Relaxed structures from a DFT study of these cases:
- trimethylaluminium adsorbed on a full inhibitor layer of bis(dimethylamino)dimethylsilane (bound by SiMe2(NMe2)2 → SiC4H12N* + C2H6N*; 1.3 per nm²) on bare W(110)
- the reaction [C2H6N]* + AlMe3 → Me* + [C2H6N]AlMe2 (AlMe3 = trimethylaluminium) at a full inhibitor layer of bis(dimethylamino)dimethylsilane (bound by SiMe2(NMe2)2 → SiC4H12N* + C2H6N*; 1.3 per nm²) on bare W(110)
- the reaction AlMe3 → AlMe2* + Me* (AlMe3 = trimethylaluminium) at a full inhibitor layer of bis(dimethylamino)dimethylsilane (bound by SiMe2(NMe2)2 → SiC4H12N* + C2H6N*; 1.3 per nm²) on bare W(110)
- the reaction AlMe3 → C3H8Al* + H* (by C-H scission; AlMe3 = trimethylaluminium) at a full inhibitor layer of bis(dimethylamino)dimethylsilane (bound by SiMe2(NMe2)2 → SiC4H12N* + C2H6N*; 1.3 per nm²) on bare W(110)
- trimethylaluminium adsorbed on a full inhibitor layer of bis(dimethylamino)dimethylsilane (bound by SiMe2(NMe2)2 → SiC4H12N* + C2H6N*; 1.3 per nm²), less one molecule per cell, on bare W(110)
- the reaction AlMe3 → AlMe2* + Me* (AlMe3 = trimethylaluminium) at a full inhibitor layer of bis(dimethylamino)dimethylsilane (bound by SiMe2(NMe2)2 → SiC4H12N* + C2H6N*; 1.3 per nm²), less one molecule per cell, on bare W(110)

They can include metastable forms and reference structures, such as a clean host or a free molecule. Learned potentials proposed many of the starting structures, and made any amorphous part.

A slab (AlC15H45N4Si2W84), relaxed in r2SCAN+rVV10 with the first 42 atoms held:
151
Lattice="12.9382 0 0 -5.9863 11.47 0 0 0 27.5" pbc="T T F"
W 3.862 0.273 6
W 11.586 0.819 6
W 6.373 1.365 6
W 1.159 1.912 6
W 8.883 2.458 6
W 3.669 3.004 6
W -1.545 3.55 6
W 6.179 4.096 6
W 0.965 4.643 6
W 8.69 5.189 6
W 3.476 5.735 6
W -1.738 6.281 6
W 5.986 6.827 6
W 0.772 7.374 6
W 8.497 7.92 6
W 3.283 8.466 6
W -1.931 9.012 6
W 5.793 9.558 6
W 0.579 10.104 6
W -4.635 10.651 6
W 3.09 11.197 6
W 0 0 8.235
W 7.724 0.546 8.235
W 2.51 1.092 8.235
W 10.235 1.639 8.235
W 5.021 2.185 8.235
W -0.193 2.731 8.235
W 7.531 3.277 8.235
W 2.317 3.823 8.235
W 10.042 4.37 8.235
W 4.828 4.916 8.235
W -0.386 5.462 8.235
W 7.338 6.008 8.235
W 2.124 6.554 8.235
W -3.09 7.101 8.235
W 4.635 7.647 8.235
W -0.579 8.193 8.235
W 7.145 8.739 8.235
W 1.931 9.285 8.235
W -3.283 9.832 8.235
W 4.441 10.378 8.235
W -0.772 10.924 8.235
W 3.871 0.271 10.447
W -1.544 3.55 10.45
W 11.574 0.796 10.473
W 6.381 1.381 10.496
W 1.15 1.93 10.464
W 8.874 2.443 10.479
W 3.667 2.994 10.479
W 6.184 4.1 10.491
W 0.971 4.643 10.476
W 8.689 5.197 10.485
W 3.47 5.718 10.478
W -1.728 6.297 10.474
W 5.988 6.836 10.462
W 0.787 7.382 10.458
W 8.484 7.908 10.476
W 3.298 8.479 10.47
W -1.932 9.004 10.47
W 5.79 9.556 10.471
W 0.573 10.109 10.472
W -4.64 10.649 10.463
W 3.075 11.192 10.487
W 2.503 1.089 12.633
W 10.24 1.633 12.593
W -0.2 2.694 12.602
W 10.098 4.373 12.58
W 4.79 4.918 12.59
W -0.358 5.455 12.584
W 2.106 6.583 12.61
W 4.643 7.633 12.598
W 7.164 8.711 12.623
W 1.893 9.282 12.646
W -3.307 9.859 12.594
W -0.794 10.933 12.584
W 6.951 11.457 12.615
W 7.725 0.579 12.747
W 5.008 2.202 12.689
W 7.498 3.318 12.708
W 7.42 6.019 12.712
W -3.041 7.088 12.723
W -0.604 8.225 12.721
W 2.293 3.835 12.801
W 4.467 10.376 12.779
N 7.607 4.685 14.467
N -1.825 7.697 14.476
H 7.675 1.451 14.735
H 9.763 4.589 14.716
H -0.999 5.774 14.828
H -2.848 9.56 14.81
Si 3.017 1.991 14.903
H 5.554 4.717 14.942
Si 2.506 10.368 14.869
H 5.591 2.392 15.007
N 4.349 10.313 15.047
H 0.271 2.644 15.089
N 2.163 3.622 15.098
H 4.274 8.195 15.175
C 8.82 4.699 15.288
H 10.739 0.898 15.372
C 6.518 4.85 15.439
C -1.24 6.695 15.379
C -2.311 8.767 15.357
C 7.934 0.627 15.451
H 0.239 4.377 15.492
H 5.876 8.914 15.462
C 0.797 3.45 15.621
H 3.803 4.867 15.572
C 4.805 9.038 15.636
C 4.744 2.123 15.663
H 6.111 11.279 15.652
H 2.221 5.61 15.779
H 8.914 5.648 15.832
C 5.028 11.393 15.778
C 2.788 4.681 15.905
H 6.549 5.853 15.884
H -0.329 7.076 15.854
H -1.48 9.264 15.879
H 8.806 3.869 16.007
H 7.037 0.487 16.054
H 1.168 0.71 16.086
H 4.969 1.132 16.064
H 8.715 1.074 16.069
H -3.009 8.365 16.099
H 6.59 4.106 16.243
H -1.95 6.403 16.165
H 2.079 8.244 16.168
H -3.2 11.435 16.242
C 2.223 0.901 16.273
C 1.849 9.302 16.294
H 0.762 9.409 16.311
H 4.756 2.84 16.488
H 7.875 9.4 16.563
H 0.815 3.189 16.688
H 4.609 9.018 16.715
H 4.79 11.351 16.85
H 2.792 4.41 16.97
H 2.377 1.425 17.226
H 2.241 9.646 17.258
C 7.84 9.405 17.657
H 6.785 9.336 17.939
H 8.323 8.48 17.991
H -1.756 10.297 18.27
Al -4.242 10.993 18.444
H -0.227 1.181 18.554
C -2.358 10.865 18.987
H 4.106 0.373 19.109
C 0.572 0.884 19.242
H 1.097 1.796 19.543
H -2.257 10.349 19.948
H 0.075 0.499 20.14

A slab (AlC15H45N4Si2W84), relaxed in r2SCAN+rVV10 with the first 42 atoms held:
151
Lattice="12.9382 0 0 -5.9863 11.47 0 0 0 27.5" pbc="T T F"
W 3.862 0.273 6
W 11.586 0.819 6
W 6.373 1.365 6
W 1.159 1.912 6
W 8.883 2.458 6
W 3.669 3.004 6
W -1.545 3.55 6
W 6.179 4.096 6
W 0.965 4.643 6
W 8.69 5.189 6
W 3.476 5.735 6
W -1.738 6.281 6
W 5.986 6.827 6
W 0.772 7.374 6
W 8.497 7.92 6
W 3.283 8.466 6
W -1.931 9.012 6
W 5.793 9.558 6
W 0.579 10.104 6
W -4.635 10.651 6
W 3.09 11.197 6
W 0 0 8.235
W 7.724 0.546 8.235
W 2.51 1.092 8.235
W 10.235 1.639 8.235
W 5.021 2.185 8.235
W -0.193 2.731 8.235
W 7.531 3.277 8.235
W 2.317 3.823 8.235
W 10.042 4.37 8.235
W 4.828 4.916 8.235
W -0.386 5.462 8.235
W 7.338 6.008 8.235
W 2.124 6.554 8.235
W -3.09 7.101 8.235
W 4.635 7.647 8.235
W -0.579 8.193 8.235
W 7.145 8.739 8.235
W 1.931 9.285 8.235
W -3.283 9.832 8.235
W 4.441 10.378 8.235
W -0.772 10.924 8.235
W 3.871 0.27 10.446
W -1.543 3.55 10.449
W 11.574 0.796 10.473
W 6.381 1.381 10.497
W 1.151 1.931 10.463
W 8.874 2.443 10.479
W 3.668 2.994 10.481
W 6.184 4.101 10.491
W 0.972 4.644 10.476
W 8.689 5.197 10.484
W 3.47 5.718 10.479
W -1.728 6.297 10.473
W 5.988 6.835 10.463
W 0.787 7.382 10.46
W 8.483 7.908 10.476
W 3.298 8.48 10.47
W -1.932 9.003 10.471
W 5.79 9.556 10.471
W 0.573 10.108 10.473
W -4.64 10.649 10.464
W 3.075 11.191 10.488
W 2.505 1.089 12.634
W 10.239 1.634 12.593
W -0.199 2.695 12.6
W 10.097 4.374 12.579
W 4.79 4.918 12.591
W -0.359 5.455 12.584
W 2.107 6.583 12.612
W 4.643 7.634 12.597
W 7.162 8.71 12.625
W 1.898 9.282 12.648
W -3.309 9.859 12.595
W -0.795 10.931 12.583
W 6.952 11.458 12.614
W 7.725 0.579 12.743
W 5.008 2.203 12.689
W 7.498 3.316 12.71
W 7.42 6.017 12.713
W -3.043 7.089 12.722
W -0.604 8.224 12.722
W 2.293 3.837 12.802
W 4.466 10.375 12.783
N 7.607 4.681 14.468
N -1.828 7.694 14.474
H 9.764 4.574 14.716
H 7.667 1.438 14.763
H -1.017 5.766 14.824
H -2.825 9.571 14.808
Si 3.012 1.998 14.905
H 5.555 4.719 14.946
Si 2.517 10.363 14.871
H 5.585 2.388 15.03
H 0.265 2.647 15.088
N 2.157 3.628 15.097
N 4.362 10.351 15.05
H 4.356 8.235 15.221
H 10.679 0.956 15.339
C 8.821 4.691 15.287
C 6.52 4.849 15.442
C -1.247 6.689 15.376
C -2.31 8.765 15.358
C 7.904 0.602 15.47
H 0.231 4.38 15.49
H 5.933 9.01 15.487
C 0.79 3.455 15.619
H 3.795 4.875 15.572
H 6.094 11.391 15.619
C 4.732 2.127 15.681
C 4.858 9.103 15.663
H 2.211 5.617 15.773
H 8.92 5.641 15.83
H -0.33 7.064 15.846
C 5.009 11.467 15.755
C 2.779 4.689 15.903
H 6.554 5.852 15.885
H -1.479 9.244 15.893
H 6.988 0.436 16.038
H 8.804 3.863 16.009
H 1.156 0.707 16.095
H 8.657 1.039 16.129
H 4.949 1.138 16.09
H -3.025 8.368 16.088
H 6.59 4.104 16.245
H -1.955 6.403 16.166
H 2.153 8.216 16.151
H -3.211 11.437 16.228
C 2.212 0.904 16.268
H 0.793 9.331 16.282
C 1.884 9.263 16.282
H 4.741 2.848 16.503
H 0.809 3.195 16.686
H 4.669 9.102 16.744
H 7.912 9.451 16.664
H 4.784 11.433 16.83
H 2.781 4.419 16.968
H 2.368 1.423 17.225
H 2.247 9.612 17.256
C 7.914 9.461 17.76
H 8.349 8.507 18.079
H 6.867 9.46 18.078
H -1.593 10.227 18.077
Al -4.038 10.998 18.496
C -2.107 10.838 18.827
H 4.381 0.341 18.851
H 0.013 1.186 18.903
C 0.917 0.902 19.451
H 1.483 1.818 19.646
H -1.908 10.365 19.795
H 0.579 0.531 20.426

A slab (AlC15H45N4Si2W84), relaxed in r2SCAN+rVV10 with the first 42 atoms held:
151
Lattice="12.9382 0 0 -5.9863 11.47 0 0 0 27.5" pbc="T T F"
W 3.862 0.273 6
W 11.586 0.819 6
W 6.373 1.365 6
W 1.159 1.912 6
W 8.883 2.458 6
W 3.669 3.004 6
W -1.545 3.55 6
W 6.179 4.096 6
W 0.965 4.643 6
W 8.69 5.189 6
W 3.476 5.735 6
W -1.738 6.281 6
W 5.986 6.827 6
W 0.772 7.374 6
W 8.497 7.92 6
W 3.283 8.466 6
W -1.931 9.012 6
W 5.793 9.558 6
W 0.579 10.104 6
W -4.635 10.651 6
W 3.09 11.197 6
W 0 0 8.235
W 7.724 0.546 8.235
W 2.51 1.092 8.235
W 10.235 1.639 8.235
W 5.021 2.185 8.235
W -0.193 2.731 8.235
W 7.531 3.277 8.235
W 2.317 3.823 8.235
W 10.042 4.37 8.235
W 4.828 4.916 8.235
W -0.386 5.462 8.235
W 7.338 6.008 8.235
W 2.124 6.554 8.235
W -3.09 7.101 8.235
W 4.635 7.647 8.235
W -0.579 8.193 8.235
W 7.145 8.739 8.235
W 1.931 9.285 8.235
W -3.283 9.832 8.235
W 4.441 10.378 8.235
W -0.772 10.924 8.235
W 3.88 0.266 10.426
W 6.365 1.398 10.448
W 11.576 0.81 10.459
W 1.151 1.926 10.469
W 8.87 2.453 10.468
W 3.662 3.001 10.47
W -1.544 3.546 10.453
W 6.183 4.111 10.484
W 0.974 4.639 10.467
W 8.692 5.189 10.484
W 3.476 5.728 10.489
W -1.727 6.288 10.464
W 5.992 6.851 10.493
W 0.792 7.39 10.467
W 8.492 7.895 10.459
W 3.292 8.483 10.499
W -1.931 9.001 10.467
W 5.78 9.553 10.495
W 0.586 10.104 10.485
W -4.641 10.641 10.466
W 3.088 11.181 10.491
W 7.696 0.583 12.644
W 2.526 1.089 12.64
W 10.235 1.649 12.609
W 5.023 2.194 12.631
W -0.184 2.702 12.596
W 10.093 4.398 12.58
W 4.804 4.897 12.586
W -0.367 5.452 12.581
W 2.093 6.537 12.576
W -3.254 9.869 12.555
W -0.786 10.954 12.591
W -5.953 11.454 12.645
W 7.522 3.29 12.722
W 7.42 5.993 12.739
W -3.05 7.11 12.708
W -0.624 8.214 12.691
W 7.15 8.754 12.7
W 4.402 10.396 12.718
W 2.305 3.813 12.819
W 4.635 7.643 12.759
W 1.879 9.285 12.759
N 7.641 4.526 14.502
N -1.862 7.78 14.474
H 1.605 8.36 14.633
C 7.218 10.037 14.572
H -5.73 11.203 14.568
H 9.86 1.736 14.692
H 9.798 4.724 14.671
H 3.527 7.088 14.673
H -2.634 9.779 14.717
H 0.031 2.713 14.907
H -1.141 5.844 14.907
Al 6.427 7.443 14.884
Si 2.27 11.01 14.881
Si 2.704 1.781 15.043
H 5.617 4.276 15.035
N 2 3.503 15.093
H 5.254 2.04 15.213
H -4.807 9.904 15.154
H 6.376 9.862 15.239
N 4.079 11.129 15.209
H 11.504 1.209 15.276
H 0.139 4.455 15.31
C 8.885 4.545 15.275
C 4.458 7.141 15.27
C -2.331 8.893 15.307
C 10.429 1.066 15.385
C -1.36 6.782 15.428
C 1.752 9.22 15.353
C 0.588 3.478 15.481
C 6.597 4.312 15.514
H 4.579 6.136 15.671
H 9.019 3.603 15.82
H 3.729 4.454 15.784
H 0.776 9.326 15.83
C 4.402 1.814 15.864
H 2.265 5.449 15.852
H -0.449 7.137 15.928
H -3.174 8.584 15.937
H 6.746 3.357 16.03
C 2.667 4.442 15.997
H 8.882 5.373 15.995
H -1.526 9.268 15.957
H 4.222 7.787 16.114
H 2.462 8.81 16.073
H 4.546 0.778 16.185
H -2.11 6.556 16.199
H 0.694 0.808 16.342
H 6.62 5.105 16.272
H 4.583 9.396 16.322
H 6.442 0.249 16.41
C 7.516 0.421 16.396
H 10.116 1.442 16.372
H 7.673 1.5 16.364
C 4.534 10.468 16.447
C 1.771 0.915 16.469
H 0.47 3.205 16.539
H -3.799 11.383 16.605
C 7.163 7.559 16.729
H 5.53 10.821 16.723
H 4.475 2.445 16.756
H 8.197 7.219 16.82
H 2.518 4.146 17.046
H 7.15 8.603 17.063
H 7.928 0.034 17.334
H 3.866 10.699 17.286
H 1.953 1.466 17.399
H 6.569 6.992 17.453

A slab (AlC15H45N4Si2W84), relaxed in r2SCAN+rVV10 with the first 42 atoms held:
151
Lattice="12.9382 0 0 -5.9863 11.47 0 0 0 27.5" pbc="T T F"
W 3.862 0.273 6
W 11.586 0.819 6
W 6.373 1.365 6
W 1.159 1.912 6
W 8.883 2.458 6
W 3.669 3.004 6
W -1.545 3.55 6
W 6.179 4.096 6
W 0.965 4.643 6
W 8.69 5.189 6
W 3.476 5.735 6
W -1.738 6.281 6
W 5.986 6.827 6
W 0.772 7.374 6
W 8.497 7.92 6
W 3.283 8.466 6
W -1.931 9.012 6
W 5.793 9.558 6
W 0.579 10.104 6
W -4.635 10.651 6
W 3.09 11.197 6
W 0 0 8.235
W 7.724 0.546 8.235
W 2.51 1.092 8.235
W 10.235 1.639 8.235
W 5.021 2.185 8.235
W -0.193 2.731 8.235
W 7.531 3.277 8.235
W 2.317 3.823 8.235
W 10.042 4.37 8.235
W 4.828 4.916 8.235
W -0.386 5.462 8.235
W 7.338 6.008 8.235
W 2.124 6.554 8.235
W -3.09 7.101 8.235
W 4.635 7.647 8.235
W -0.579 8.193 8.235
W 7.145 8.739 8.235
W 1.931 9.285 8.235
W -3.283 9.832 8.235
W 4.441 10.378 8.235
W -0.772 10.924 8.235
W -1.538 3.55 10.447
W 3.279 8.457 10.443
W 3.867 0.279 10.462
W 11.58 0.813 10.46
W 6.377 1.378 10.494
W 1.157 1.926 10.473
W 8.882 2.442 10.483
W 3.666 2.995 10.486
W 6.183 4.096 10.486
W 0.98 4.654 10.468
W 8.695 5.193 10.475
W 3.476 5.73 10.486
W -1.725 6.301 10.47
W 5.996 6.839 10.462
W 0.786 7.393 10.475
W 8.491 7.904 10.457
W -1.935 9.01 10.48
W 5.788 9.559 10.474
W 0.567 10.109 10.486
W -4.632 10.635 10.47
W 3.072 11.191 10.488
W 10.29 1.622 12.631
W -0.166 2.787 12.59
W 10.112 4.337 12.569
W 4.813 4.923 12.588
W -0.347 5.472 12.583
W 2.117 6.614 12.627
W 4.651 7.625 12.642
W -3.335 9.855 12.608
W 4.387 10.389 12.604
W -0.827 10.938 12.598
W 12.908 0.016 12.69
W 7.699 0.567 12.733
W 2.495 1.107 12.682
W 5.009 2.216 12.716
W 7.519 3.301 12.688
W 7.45 5.966 12.69
W -3.044 7.074 12.68
W 7.109 8.707 12.692
W 1.877 9.312 12.708
W 2.315 3.88 12.802
W -0.639 8.242 12.752
H 0.815 1.334 13.71
C 11.336 0.025 14.298
N 7.693 4.66 14.468
N -1.88 7.632 14.492
H 7.819 1.56 14.58
H 9.874 4.623 14.638
H 4.936 7.54 14.591
C 5.896 8.192 14.661
H 11.17 0.987 14.824
H 5.766 2.476 14.842
H -1.035 5.702 14.788
Si 3.145 2.081 14.907
H -2.787 9.531 14.882
Al 6.982 10.183 14.928
H 4.747 10.748 14.88
N 2.291 3.717 15.095
H 5.677 4.755 15.051
Si 1.926 10.356 15.086
H 0.392 2.75 15.222
C 8.938 4.648 15.234
H 6.503 7.518 15.271
C 8.095 0.784 15.355
H 3.908 5.039 15.428
C -1.281 6.612 15.362
C -2.568 8.575 15.39
H 5.439 8.914 15.375
C 4.927 2.21 15.516
C 6.667 4.787 15.504
H 2.804 7.778 15.526
H 9.12 1.044 15.612
H 0.395 4.488 15.561
H -0.506 10.502 15.622
C 0.952 3.562 15.695
H -3.51 8.145 15.749
H 9.027 5.559 15.841
H 2.322 5.681 15.826
H -0.368 6.981 15.842
H 5.167 1.233 15.935
H 8.978 3.772 15.897
C 2.947 4.784 15.863
H 6.779 5.735 16.046
H -1.976 6.287 16.147
H 0.147 8.95 16.129
C 0.356 10.018 16.094
H 7.43 1.053 16.181
H 6.746 3.981 16.242
N 3.227 9.72 16.168
H 1.408 0.911 16.341
H 4.952 2.951 16.318
H -1.948 8.839 16.254
H 2.978 0.109 16.376
C 2.481 1.081 16.372
C 3.047 8.306 16.452
H 1.032 3.34 16.767
H 3.077 4.49 16.915
H 3.964 7.871 16.872
C 7.337 10.035 16.859
H -4.539 10.02 17.103
H 0.441 10.385 17.125
H 2.236 8.117 17.178
H 6.896 9.111 17.246
H 3.827 11.457 17.215
H 2.726 1.585 17.315
C 3.535 10.424 17.405
H 6.892 10.863 17.419
H 4.377 9.933 17.906
H 2.693 10.434 18.12

A slab (C11H33N3Si2W84), relaxed in r2SCAN+rVV10 with the first 42 atoms held:
133
Lattice="12.9382 0 0 -5.9863 11.47 0 0 0 27.5" pbc="T T F"
W 3.862 0.273 6
W 11.586 0.819 6
W 6.373 1.365 6
W 1.159 1.912 6
W 8.883 2.458 6
W 3.669 3.004 6
W -1.545 3.55 6
W 6.179 4.096 6
W 0.965 4.643 6
W 8.69 5.189 6
W 3.476 5.735 6
W -1.738 6.281 6
W 5.986 6.827 6
W 0.772 7.374 6
W 8.497 7.92 6
W 3.283 8.466 6
W -1.931 9.012 6
W 5.793 9.558 6
W 0.579 10.104 6
W -4.635 10.651 6
W 3.09 11.197 6
W 0 0 8.235
W 7.724 0.546 8.235
W 2.51 1.092 8.235
W 10.235 1.639 8.235
W 5.021 2.185 8.235
W -0.193 2.731 8.235
W 7.531 3.277 8.235
W 2.317 3.823 8.235
W 10.042 4.37 8.235
W 4.828 4.916 8.235
W -0.386 5.462 8.235
W 7.338 6.008 8.235
W 2.124 6.554 8.235
W -3.09 7.101 8.235
W 4.635 7.647 8.235
W -0.579 8.193 8.235
W 7.145 8.739 8.235
W 1.931 9.285 8.235
W -3.283 9.832 8.235
W 4.441 10.378 8.235
W -0.772 10.924 8.235
W 3.87 0.275 10.456
W 11.573 0.804 10.473
W 6.371 1.368 10.482
W 1.157 1.93 10.469
W 8.875 2.446 10.475
W 3.671 2.994 10.482
W -1.545 3.552 10.454
W 6.183 4.099 10.476
W 0.97 4.642 10.477
W 8.706 5.205 10.466
W 3.473 5.723 10.481
W -1.728 6.295 10.486
W 5.988 6.832 10.469
W 0.784 7.379 10.469
W 8.492 7.911 10.475
W 3.299 8.48 10.473
W -1.93 9 10.474
W 5.787 9.555 10.474
W 0.575 10.101 10.475
W -4.635 10.655 10.46
W 3.079 11.186 10.495
W 0.013 0.01 12.602
W 10.233 1.657 12.598
W -0.21 2.706 12.607
W 7.542 3.283 12.586
W 10.039 4.384 12.613
W 4.817 4.897 12.612
W -0.387 5.444 12.584
W 2.105 6.566 12.611
W 4.667 7.651 12.639
W 7.174 8.782 12.617
W -3.299 9.865 12.59
W -0.789 10.919 12.589
W 7.713 0.548 12.724
W 2.531 1.097 12.651
W 5.025 2.202 12.713
W 7.371 6.054 12.668
W -3.08 7.083 12.738
W -0.604 8.223 12.738
W 1.922 9.269 12.661
W 2.299 3.857 12.783
W 4.464 10.372 12.81
C 5.66 6.126 14.326
N -1.864 7.7 14.48
H 6.723 6.18 14.71
H 7.517 1.379 14.782
H -1.029 5.778 14.843
H 5.17 7.024 14.766
H -2.743 9.641 14.794
Si 3.169 2.138 14.898
H 5.728 2.746 14.902
H 5.229 5.256 14.857
Si 2.558 10.389 14.876
H 0.378 2.434 15.009
H 10.319 1.305 15.113
N 2.116 3.655 15.073
N 4.385 10.646 15.083
H 0.092 4.15 15.402
C -1.394 6.652 15.399
C -2.357 8.774 15.355
C 7.724 0.53 15.473
H 11.887 0.576 15.493
C 10.806 0.467 15.629
C 4.888 2.559 15.601
C 0.767 3.308 15.553
H 3.542 5.133 15.585
H 4.66 8.626 15.622
H 1.861 5.636 15.72
H 6.134 9.612 15.655
H 6.758 0.245 15.892
C 2.554 4.802 15.882
C 5.061 9.603 15.876
H 1.542 0.541 16.017
H -2.213 6.288 16.034
H -0.581 7.028 16.033
H -3.167 8.407 15.997
H -1.549 9.17 15.986
H 2.443 8.207 16.144
C 2.532 0.944 16.233
H 5.198 1.735 16.247
H 4.826 3.466 16.21
H 0.954 9.139 16.241
H 3.228 0.104 16.281
H 8.337 0.986 16.256
C 2.043 9.213 16.272
H 0.784 3.049 16.621
H 10.568 0.536 16.7
H 4.907 9.779 16.948
H 2.557 4.548 16.952
H 2.519 1.431 17.216
H 2.338 9.6 17.254

A molecule (AlC4H12N), relaxed in r2SCAN+rVV10:
18
AlC4H12N
C 2.016 -0.46 -0.383
N 0.6 -0.672 -0.166
C 0.252 -2.075 -0.253
H 2.262 0.601 -0.32
H 2.623 -0.992 0.363
H 2.332 -0.821 -1.372
H -0.816 -2.22 -0.084
H 0.796 -2.673 0.492
H 0.496 -2.492 -1.241
Al -0.567 0.632 0.165
C 0.116 2.459 0.216
H 0.597 2.742 -0.725
H 0.872 2.589 0.996
H -0.672 3.19 0.408
C -2.433 0.129 0.438
H -3.038 0.968 0.79
H -2.893 -0.227 -0.489
H -2.542 -0.679 1.166

A slab (AlC9H27N2SiW84), relaxed in r2SCAN+rVV10 with the first 42 atoms held:
124
Lattice="12.9382 0 0 -5.9863 11.47 0 0 0 25" pbc="T T F"
W 3.862 0.273 6
W 11.586 0.819 6
W 6.373 1.365 6
W 1.159 1.912 6
W 8.883 2.458 6
W 3.669 3.004 6
W -1.545 3.55 6
W 6.179 4.096 6
W 0.965 4.643 6
W 8.69 5.189 6
W 3.476 5.735 6
W -1.738 6.281 6
W 5.986 6.827 6
W 0.772 7.374 6
W 8.497 7.92 6
W 3.283 8.466 6
W -1.931 9.012 6
W 5.793 9.558 6
W 0.579 10.104 6
W -4.635 10.651 6
W 3.09 11.197 6
W 0 0 8.235
W 7.724 0.546 8.235
W 2.51 1.092 8.235
W 10.235 1.639 8.235
W 5.021 2.185 8.235
W -0.193 2.731 8.235
W 7.531 3.277 8.235
W 2.317 3.823 8.235
W 10.042 4.37 8.235
W 4.828 4.916 8.235
W -0.386 5.462 8.235
W 7.338 6.008 8.235
W 2.124 6.554 8.235
W -3.09 7.101 8.235
W 4.635 7.647 8.235
W -0.579 8.193 8.235
W 7.145 8.739 8.235
W 1.931 9.285 8.235
W -3.283 9.832 8.235
W 4.441 10.378 8.235
W -0.772 10.924 8.235
W 3.861 0.266 10.455
W 11.582 0.811 10.494
W 6.381 1.368 10.479
W 1.159 1.921 10.49
W 8.874 2.438 10.468
W 3.671 2.99 10.454
W -1.545 3.547 10.459
W 6.188 4.105 10.476
W 0.966 4.637 10.49
W 8.687 5.183 10.48
W 3.468 5.725 10.476
W -1.734 6.286 10.459
W 5.994 6.839 10.462
W 0.78 7.383 10.456
W 8.493 7.914 10.48
W 3.296 8.469 10.478
W -1.931 9.015 10.465
W 5.794 9.566 10.477
W 0.579 10.116 10.468
W -4.639 10.652 10.478
W 3.083 11.187 10.485
W 2.538 1.09 12.642
W 10.214 1.635 12.583
W 4.985 2.2 12.606
W 10.053 4.378 12.581
W 4.833 4.917 12.562
W -0.42 5.497 12.577
W -3.089 7.11 12.628
W 4.665 7.636 12.604
W -0.582 8.208 12.621
W 7.159 8.719 12.632
W 1.917 9.262 12.639
W -3.298 9.821 12.645
W -0.801 10.928 12.604
W 7.706 0.57 12.741
W 7.498 3.304 12.695
W 2.31 3.835 12.75
W 7.387 6.006 12.735
W 2.155 6.546 12.685
W -5.945 11.468 12.663
W -0.235 2.754 12.766
W 4.464 10.382 12.787
N 7.47 4.627 14.467
C 2.261 5.147 14.64
H 7.6 1.448 14.72
H 2.334 6.286 14.709
Al 1.303 1.971 14.803
H -1.48 3.095 14.847
H 5.37 4.513 14.843
H 9.599 4.746 14.776
Si 2.46 10.357 14.861
N 4.301 10.372 15.062
H 1.373 4.936 15.239
H 3.146 4.866 15.22
H 10.53 0.983 15.311
C -0.481 2.934 15.264
C 8.653 4.658 15.341
H 4.364 8.26 15.27
C 7.787 0.592 15.424
C 6.322 4.565 15.389
H 11.974 0.013 15.629
H 5.902 9.095 15.562
H -0.179 3.87 15.739
C 4.82 9.152 15.711
C 10.885 0.049 15.75
H 6.826 0.417 15.911
H 6.365 3.661 16.013
H 8.705 3.751 15.957
H 6.302 5.448 16.039
H 8.637 5.538 15.997
H 8.487 1.021 16.146
H -0.633 2.193 16.058
H 2.115 8.23 16.181
H 0.705 9.285 16.209
C 1.796 9.268 16.261
H 3.176 1.526 16.505
C 2.093 1.651 16.576
H 10.643 0.035 16.823
H 4.595 9.163 16.785
H 1.689 0.743 17.035
H 2.102 9.662 17.237
H 1.886 2.485 17.255
